Relaxed point defects in AgGa5S8 (P-4)

Each is one defect in a periodic cell, named by the atoms that it adds and removes. Nearby atoms may have rearranged, and its site needn't be the most stable one. Unless it was free, the lattice is the bulk crystal's, which may come from another functional.

Ga in place of one Ag atom (Ag3Ga21S32, charge +2), loosely relaxed in r2SCAN+rVV10:
56
Lattice="-10.6885 0 0 0 -10.6885 0 -5.3443 -5.3443 10.3104" pbc="T T T"
Ga -2.694 -7.991 0.104
Ga -7.996 -2.702 0.105
S -9.334 -9.391 1.298
S -1.349 -1.298 1.298
S -6.878 -6.731 1.419
S -3.805 -3.95 1.426
S -3.856 -9.356 1.483
S -1.472 -6.662 1.467
S -9.207 -4.026 1.48
S -6.826 -1.326 1.469
Ga -5.37 -8.027 2.432
Ga -5.312 -2.648 2.429
Ga -10.744 -8.019 2.489
Ga -10.631 -2.671 2.492
S -9.337 -11.971 3.847
S -3.975 -11.975 3.828
S -12.043 -9.402 3.845
S -6.71 -9.397 3.819
S -9.355 -6.7 3.839
S -4.01 -6.647 3.796
S -12.025 -3.994 3.832
S -6.67 -4.033 3.789
Ga -2.706 -8.02 5.134
Ga -5.341 -5.34 5.114
Ga -7.976 -2.673 5.127
Ga -13.359 -13.33 5.18
Ga -10.695 -10.693 5.194
Ga -5.344 -10.686 5.152
Ga -8.007 -8.056 5.18
Ga -10.688 -5.344 5.156
S -6.622 -12.065 6.48
S -11.991 -12.029 6.52
S -9.38 -9.364 6.511
S -4.056 -9.323 6.485
S -12.033 -6.687 6.48
S -6.617 -6.702 6.463
S -9.333 -4.009 6.474
S -4.058 -3.993 6.468
Ga -8.007 -5.402 7.81
Ga -13.36 -5.294 7.815
Ga -13.38 -10.664 7.868
Ga -7.991 -10.721 7.862
S -12.015 -14.553 8.83
S -14.699 -12.177 8.828
S -6.682 -9.2 8.825
S -9.359 -6.821 8.832
S -9.283 -12.228 8.881
S -12.095 -9.144 8.879
S -6.644 -14.678 9.009
S -14.734 -6.695 9.016
Ga -13.328 -13.335 10.208
Ga -8.044 -8.041 10.209
Ag -10.681 -16.027 10.304
Ga -5.345 -16.029 10.306
Ag -10.685 -10.683 10.274
Ag -5.338 -10.681 10.276
